Relaxed structures from a DFT study of NH2 adsorbed on Ru(0001) precovered with 1.3 dmbd per nm²

They can include metastable forms and reference structures, such as a clean host or a free molecule. Learned potentials proposed many of the starting structures, and made any amorphous part.

A slab (C12H22NRu100), relaxed in rev-vdW-DF2 with the first 50 atoms held:
135
Lattice="13.5531 0 0 -6.7765 11.7373 0 0 0 25" pbc="T T F"
Ru 0 1.565 6
Ru 2.711 1.565 6
Ru 5.421 1.565 6
Ru 8.132 1.565 6
Ru 10.842 1.565 6
Ru -1.355 3.912 6
Ru 1.355 3.912 6
Ru 4.066 3.912 6
Ru 6.777 3.912 6
Ru 9.487 3.912 6
Ru -2.711 6.26 6
Ru 0 6.26 6
Ru 2.711 6.26 6
Ru 5.421 6.26 6
Ru 8.132 6.26 6
Ru -4.066 8.607 6
Ru -1.355 8.607 6
Ru 1.355 8.607 6
Ru 4.066 8.607 6
Ru 6.776 8.607 6
Ru -5.421 10.955 6
Ru -2.711 10.955 6
Ru 0 10.955 6
Ru 2.711 10.955 6
Ru 5.421 10.955 6
Ru 1.355 0.782 8.138
Ru 4.066 0.782 8.138
Ru 6.777 0.782 8.138
Ru 9.487 0.782 8.138
Ru 12.198 0.782 8.138
Ru 0 3.13 8.138
Ru 2.711 3.13 8.138
Ru 5.421 3.13 8.138
Ru 8.132 3.13 8.138
Ru 10.843 3.13 8.138
Ru -1.355 5.477 8.138
Ru 1.355 5.477 8.138
Ru 4.066 5.477 8.138
Ru 6.777 5.477 8.138
Ru 9.487 5.477 8.138
Ru -2.711 7.825 8.138
Ru 0 7.825 8.138
Ru 2.711 7.825 8.138
Ru 5.421 7.825 8.138
Ru 8.132 7.825 8.138
Ru -4.066 10.172 8.138
Ru -1.355 10.172 8.138
Ru 1.355 10.172 8.138
Ru 4.066 10.172 8.138
Ru 6.777 10.172 8.138
Ru 2.708 1.57 10.249
Ru -0.001 10.956 10.233
Ru 0.003 1.575 10.272
Ru 5.428 1.558 10.28
Ru 8.125 1.573 10.284
Ru 10.839 1.572 10.273
Ru -1.355 3.916 10.274
Ru 1.353 3.92 10.281
Ru 4.06 3.921 10.273
Ru 6.79 3.916 10.287
Ru 9.488 3.914 10.283
Ru -2.716 6.268 10.271
Ru 0.004 6.258 10.273
Ru 2.71 6.267 10.268
Ru 5.431 6.264 10.263
Ru 8.128 6.268 10.275
Ru -4.068 8.608 10.275
Ru -1.363 8.595 10.269
Ru 1.361 8.607 10.274
Ru 4.081 8.6 10.28
Ru 6.771 8.606 10.264
Ru -5.411 10.972 10.273
Ru -2.714 10.962 10.288
Ru 2.71 10.959 10.277
Ru 5.414 10.952 10.268
Ru 1.345 0.817 12.331
Ru 12.26 0.819 12.301
Ru -0.003 3.138 12.339
Ru 8.172 3.139 12.337
Ru 2.694 3.159 12.34
Ru 5.406 3.174 12.341
Ru 10.843 3.152 12.343
Ru 6.787 5.445 12.342
Ru -1.36 5.479 12.337
Ru 1.368 5.493 12.342
Ru 4.033 5.504 12.317
Ru 9.514 5.455 12.332
Ru -2.668 7.805 12.329
Ru 0.002 7.789 12.332
Ru 2.683 7.826 12.328
Ru -1.368 10.136 12.347
Ru 1.334 10.139 12.323
Ru -4.076 10.196 12.349
Ru 6.809 10.228 12.34
Ru 6.785 0.769 12.439
Ru 9.541 0.777 12.396
Ru 5.391 7.84 12.419
Ru 8.138 7.844 12.41
Ru 4.028 10.226 12.371
Ru 4.077 0.805 12.451
C 4.285 2.264 14.135
C 8.026 9.323 14.132
C -0.205 11.069 14.109
N 3.507 11.415 14.058
H 5.137 3.037 14.245
H -1.062 10.3 14.24
H 7.135 9.994 14.345
C 6.183 0.68 14.509
C 4.695 0.921 14.52
H -4.628 9.832 14.542
H 11.023 0.113 14.62
H 3.385 2.684 14.623
H 7.103 5.178 14.577
C 6.559 7.327 14.627
C 7.891 7.923 14.552
C 5.349 8.087 14.597
H 0.689 10.627 14.593
H 2.828 10.999 14.702
H 5.384 9.153 14.835
H 4.462 7.585 14.995
H 5.427 5.55 15.117
C 6.464 5.907 15.134
H -3.584 7.797 15.125
H 9.122 6.247 15.228
H 2.805 0.391 15.442
H 8.088 1.207 15.405
C 9.006 7.33 15.385
C 7.017 1.41 15.542
H 6.881 2.501 15.475
H -2.735 10.845 15.534
C 3.881 0.196 15.571
H 6.832 5.861 16.177
H 8.818 7.503 16.463
H 4.172 0.542 16.582
H 6.725 1.096 16.563

A slab (C12H22NRu100), relaxed in rev-vdW-DF2 with the first 50 atoms held:
135
Lattice="13.5531 0 0 -6.7765 11.7373 0 0 0 25" pbc="T T F"
Ru 0 1.565 6
Ru 2.711 1.565 6
Ru 5.421 1.565 6
Ru 8.132 1.565 6
Ru 10.842 1.565 6
Ru -1.355 3.912 6
Ru 1.355 3.912 6
Ru 4.066 3.912 6
Ru 6.777 3.912 6
Ru 9.487 3.912 6
Ru -2.711 6.26 6
Ru 0 6.26 6
Ru 2.711 6.26 6
Ru 5.421 6.26 6
Ru 8.132 6.26 6
Ru -4.066 8.607 6
Ru -1.355 8.607 6
Ru 1.355 8.607 6
Ru 4.066 8.607 6
Ru 6.776 8.607 6
Ru -5.421 10.955 6
Ru -2.711 10.955 6
Ru 0 10.955 6
Ru 2.711 10.955 6
Ru 5.421 10.955 6
Ru 1.355 0.782 8.138
Ru 4.066 0.782 8.138
Ru 6.777 0.782 8.138
Ru 9.487 0.782 8.138
Ru 12.198 0.782 8.138
Ru 0 3.13 8.138
Ru 2.711 3.13 8.138
Ru 5.421 3.13 8.138
Ru 8.132 3.13 8.138
Ru 10.843 3.13 8.138
Ru -1.355 5.477 8.138
Ru 1.355 5.477 8.138
Ru 4.066 5.477 8.138
Ru 6.777 5.477 8.138
Ru 9.487 5.477 8.138
Ru -2.711 7.825 8.138
Ru 0 7.825 8.138
Ru 2.711 7.825 8.138
Ru 5.421 7.825 8.138
Ru 8.132 7.825 8.138
Ru -4.066 10.172 8.138
Ru -1.355 10.172 8.138
Ru 1.355 10.172 8.138
Ru 4.066 10.172 8.138
Ru 6.777 10.172 8.138
Ru -0.001 1.556 10.262
Ru 2.702 1.556 10.271
Ru 5.424 1.565 10.274
Ru 8.13 1.571 10.265
Ru 10.836 1.572 10.276
Ru -1.351 3.913 10.277
Ru 1.356 3.9 10.271
Ru 4.076 3.901 10.291
Ru 6.772 3.909 10.267
Ru 9.487 3.912 10.277
Ru -2.71 6.258 10.276
Ru -0.006 6.268 10.274
Ru 2.718 6.266 10.28
Ru 5.414 6.268 10.27
Ru 8.135 6.264 10.283
Ru -4.058 8.597 10.277
Ru -1.358 8.601 10.264
Ru 1.357 8.595 10.268
Ru 4.079 8.605 10.261
Ru 6.777 8.609 10.272
Ru -0.003 10.942 10.284
Ru 2.718 10.949 10.279
Ru -5.423 10.961 10.266
Ru -2.704 10.959 10.267
Ru 5.425 10.955 10.269
Ru 6.782 0.733 12.338
Ru 4.077 0.761 12.318
Ru 9.5 0.76 12.325
Ru 12.151 0.797 12.334
Ru 2.7 3.143 12.328
Ru 10.885 3.13 12.327
Ru -0.007 3.152 12.328
Ru 1.359 5.414 12.304
Ru -1.348 5.454 12.342
Ru 4.051 5.488 12.333
Ru 6.781 5.523 12.343
Ru -2.659 7.791 12.334
Ru 5.368 7.803 12.329
Ru -4.014 10.133 12.34
Ru -1.365 10.173 12.325
Ru 1.375 10.216 12.315
Ru 4.044 10.179 12.328
Ru 1.373 0.8 12.437
Ru 5.393 3.135 12.419
Ru 8.138 3.141 12.408
Ru 9.509 5.503 12.36
Ru 0.027 7.816 12.415
Ru 2.695 7.815 12.422
Ru 8.15 7.835 12.351
Ru 6.789 10.161 12.405
C 8.026 4.637 14.118
N 1.358 7.798 14.053
C -5.408 9.529 14.113
H 7.136 5.314 14.328
H -4.367 9.943 14.321
H 8.929 5.145 14.528
H 8.119 8.496 14.533
C 7.028 10.38 14.539
C 0.449 0.096 14.613
H 7.096 0.513 14.639
C 1.732 0.728 14.604
H 11.878 0.722 14.62
C 6.541 2.656 14.634
C 7.878 3.242 14.551
C 5.329 3.417 14.596
H 1.349 6.967 14.652
H 1.357 8.628 14.654
H 2.625 0.137 14.832
H 5.359 4.486 14.825
H 1.766 1.742 15.013
H 4.446 2.918 15.007
H 5.413 0.874 15.133
C 12.844 0.911 15.146
H -0.498 1.986 15.097
H 9.951 3.119 15.133
C 6.444 1.247 15.169
H 9.102 1.565 15.226
H 5.853 8.679 15.163
H 4.968 10.21 15.246
C 8.989 2.648 15.389
C 5.956 9.749 15.401
H 12.655 0.638 16.202
H 6.785 1.229 16.222
H 8.796 2.816 16.466
H 6.216 9.844 16.474

A slab (C12H22NRu100), relaxed in rev-vdW-DF2 with the first 50 atoms held:
135
Lattice="13.5531 0 0 -6.7765 11.7373 0 0 0 25" pbc="T T F"
Ru 0 1.565 6
Ru 2.711 1.565 6
Ru 5.421 1.565 6
Ru 8.132 1.565 6
Ru 10.842 1.565 6
Ru -1.355 3.912 6
Ru 1.355 3.912 6
Ru 4.066 3.912 6
Ru 6.777 3.912 6
Ru 9.487 3.912 6
Ru -2.711 6.26 6
Ru 0 6.26 6
Ru 2.711 6.26 6
Ru 5.421 6.26 6
Ru 8.132 6.26 6
Ru -4.066 8.607 6
Ru -1.355 8.607 6
Ru 1.355 8.607 6
Ru 4.066 8.607 6
Ru 6.776 8.607 6
Ru -5.421 10.955 6
Ru -2.711 10.955 6
Ru 0 10.955 6
Ru 2.711 10.955 6
Ru 5.421 10.955 6
Ru 1.355 0.782 8.138
Ru 4.066 0.782 8.138
Ru 6.777 0.782 8.138
Ru 9.487 0.782 8.138
Ru 12.198 0.782 8.138
Ru 0 3.13 8.138
Ru 2.711 3.13 8.138
Ru 5.421 3.13 8.138
Ru 8.132 3.13 8.138
Ru 10.843 3.13 8.138
Ru -1.355 5.477 8.138
Ru 1.355 5.477 8.138
Ru 4.066 5.477 8.138
Ru 6.777 5.477 8.138
Ru 9.487 5.477 8.138
Ru -2.711 7.825 8.138
Ru 0 7.825 8.138
Ru 2.711 7.825 8.138
Ru 5.421 7.825 8.138
Ru 8.132 7.825 8.138
Ru -4.066 10.172 8.138
Ru -1.355 10.172 8.138
Ru 1.355 10.172 8.138
Ru 4.066 10.172 8.138
Ru 6.777 10.172 8.138
Ru 5.42 6.258 10.232
Ru -0.006 1.571 10.272
Ru 2.706 1.576 10.268
Ru 5.435 1.566 10.27
Ru 8.133 1.557 10.266
Ru 10.849 1.568 10.263
Ru -1.358 3.911 10.264
Ru 1.354 3.911 10.274
Ru 4.062 3.905 10.269
Ru 6.767 3.919 10.284
Ru 9.507 3.909 10.278
Ru -2.713 6.269 10.268
Ru 0.009 6.277 10.273
Ru 2.712 6.265 10.292
Ru 8.132 6.259 10.284
Ru -4.061 8.606 10.277
Ru -1.36 8.612 10.271
Ru 1.353 8.61 10.257
Ru 4.075 8.599 10.282
Ru 6.774 8.609 10.271
Ru -5.423 10.953 10.28
Ru -2.704 10.955 10.271
Ru 0.005 10.953 10.28
Ru 2.706 10.961 10.27
Ru 5.433 10.954 10.283
Ru 12.2 0.75 12.335
Ru 1.375 0.758 12.332
Ru 4.01 0.761 12.312
Ru 9.469 0.794 12.32
Ru 2.739 3.104 12.328
Ru 8.165 3.162 12.297
Ru 4.057 5.433 12.344
Ru -1.331 5.537 12.339
Ru 1.355 5.497 12.349
Ru 9.466 5.504 12.326
Ru -2.702 7.838 12.34
Ru 8.169 7.837 12.336
Ru -0.012 7.863 12.332
Ru -4.074 10.174 12.34
Ru -1.368 10.158 12.336
Ru 1.334 10.206 12.336
Ru 4.052 10.206 12.345
Ru 6.809 10.181 12.334
Ru 6.783 0.808 12.414
Ru 5.436 3.058 12.394
Ru 10.826 3.136 12.434
Ru 0.009 3.15 12.406
Ru 6.821 5.481 12.358
Ru 5.452 7.806 12.43
Ru 2.728 7.847 12.46
N 6.133 1.964 14.064
C -0.125 4.629 14.12
C 5.266 6.316 14.072
H 4.407 5.544 14.216
C 2.987 9.258 14.166
H -1.009 5.318 14.323
H 3.839 10.032 14.257
C -0.291 3.236 14.545
H 0.778 5.127 14.537
H 6.181 5.878 14.535
C 4.887 7.662 14.498
C 3.401 7.914 14.528
H 12.444 0.52 14.608
C 11.912 2.669 14.617
C 10.718 3.455 14.604
H 5.425 1.531 14.665
H 6.847 2.388 14.664
H 2.092 9.671 14.663
H 10.767 4.523 14.832
H 9.827 2.97 15.012
H 10.755 0.9 15.09
C 11.793 1.256 15.139
H 1.772 3.085 15.16
H 0.903 1.547 15.254
C 0.799 2.632 15.404
H 6.806 8.132 15.393
H 2.74 6.086 15.513
H 1.518 7.383 15.466
C 5.741 8.373 15.528
H 5.639 9.467 15.455
C 2.593 7.175 15.576
H 12.124 1.221 16.195
H 0.591 2.813 16.477
H 2.904 7.496 16.589
H 5.441 8.072 16.55

A slab (C12H22NRu100), relaxed in rev-vdW-DF2 with the first 50 atoms held:
135
Lattice="13.5531 0 0 -6.7765 11.7373 0 0 0 25" pbc="T T F"
Ru 0 1.565 6
Ru 2.711 1.565 6
Ru 5.421 1.565 6
Ru 8.132 1.565 6
Ru 10.842 1.565 6
Ru -1.355 3.912 6
Ru 1.355 3.912 6
Ru 4.066 3.912 6
Ru 6.777 3.912 6
Ru 9.487 3.912 6
Ru -2.711 6.26 6
Ru 0 6.26 6
Ru 2.711 6.26 6
Ru 5.421 6.26 6
Ru 8.132 6.26 6
Ru -4.066 8.607 6
Ru -1.355 8.607 6
Ru 1.355 8.607 6
Ru 4.066 8.607 6
Ru 6.776 8.607 6
Ru -5.421 10.955 6
Ru -2.711 10.955 6
Ru 0 10.955 6
Ru 2.711 10.955 6
Ru 5.421 10.955 6
Ru 1.355 0.782 8.138
Ru 4.066 0.782 8.138
Ru 6.777 0.782 8.138
Ru 9.487 0.782 8.138
Ru 12.198 0.782 8.138
Ru 0 3.13 8.138
Ru 2.711 3.13 8.138
Ru 5.421 3.13 8.138
Ru 8.132 3.13 8.138
Ru 10.843 3.13 8.138
Ru -1.355 5.477 8.138
Ru 1.355 5.477 8.138
Ru 4.066 5.477 8.138
Ru 6.777 5.477 8.138
Ru 9.487 5.477 8.138
Ru -2.711 7.825 8.138
Ru 0 7.825 8.138
Ru 2.711 7.825 8.138
Ru 5.421 7.825 8.138
Ru 8.132 7.825 8.138
Ru -4.066 10.172 8.138
Ru -1.355 10.172 8.138
Ru 1.355 10.172 8.138
Ru 4.066 10.172 8.138
Ru 6.777 10.172 8.138
Ru 5.42 1.564 10.235
Ru 1.35 3.92 10.25
Ru -0.001 1.575 10.272
Ru 2.728 1.562 10.278
Ru 8.13 1.57 10.274
Ru 10.831 1.568 10.275
Ru -1.356 3.915 10.283
Ru 4.059 3.915 10.281
Ru 6.787 3.921 10.284
Ru 9.492 3.912 10.278
Ru -2.714 6.265 10.268
Ru 0 6.258 10.272
Ru 2.707 6.255 10.268
Ru 5.427 6.26 10.272
Ru 8.128 6.264 10.273
Ru -4.067 8.606 10.283
Ru -1.358 8.604 10.274
Ru 1.359 8.605 10.274
Ru 4.078 8.597 10.283
Ru 6.767 8.607 10.268
Ru 5.411 10.947 10.265
Ru -5.418 10.954 10.273
Ru -2.715 10.96 10.281
Ru -0.002 10.962 10.274
Ru 2.715 10.957 10.268
Ru 1.322 0.804 12.345
Ru 6.78 0.756 12.345
Ru 12.217 0.802 12.295
Ru 8.186 3.131 12.326
Ru 10.852 3.144 12.344
Ru -0.027 3.151 12.341
Ru 5.436 3.16 12.343
Ru 6.791 5.437 12.336
Ru -1.362 5.482 12.336
Ru 1.363 5.511 12.339
Ru 4.034 5.487 12.328
Ru 9.514 5.453 12.331
Ru -2.666 7.809 12.332
Ru 0.001 7.82 12.342
Ru 2.684 7.806 12.329
Ru -1.347 10.134 12.336
Ru 1.303 10.146 12.311
Ru -4.06 10.17 12.349
Ru 6.793 10.215 12.341
Ru 4.101 0.767 12.449
Ru 9.505 0.757 12.404
Ru 2.708 3.122 12.448
Ru 5.387 7.835 12.41
Ru 8.14 7.833 12.412
Ru 4.02 10.216 12.377
C 5.257 1.7 14.087
C 1.572 2.207 14.141
C 8.065 9.334 14.122
N 3.429 11.37 14.059
H 5.496 2.834 14.214
H 1.328 1.083 14.256
H 7.174 9.998 14.353
C 3.902 1.368 14.517
C 2.94 2.53 14.518
H -4.578 9.849 14.506
H 6.093 1.137 14.559
H 0.76 2.778 14.629
C 7.955 7.938 14.565
C 5.411 8.052 14.592
H 10.917 0.068 14.655
H 7.252 5.197 14.693
C 6.643 7.322 14.656
H 2.708 10.966 14.665
H 5.421 9.12 14.823
H 4.538 7.535 15.003
H 5.547 5.529 15.143
H -3.507 7.85 15.104
C 6.571 5.915 15.2
H 9.224 6.286 15.23
H 2.472 4.456 15.405
C 9.094 7.368 15.381
H -2.38 11.204 15.441
H 4.182 3.987 15.549
C 3.723 0.322 15.598
C 3.151 3.606 15.564
H -4.087 11.683 15.629
H 6.881 5.92 16.263
H 8.92 7.545 16.461
H 3.943 0.76 16.591
H 2.962 3.194 16.574
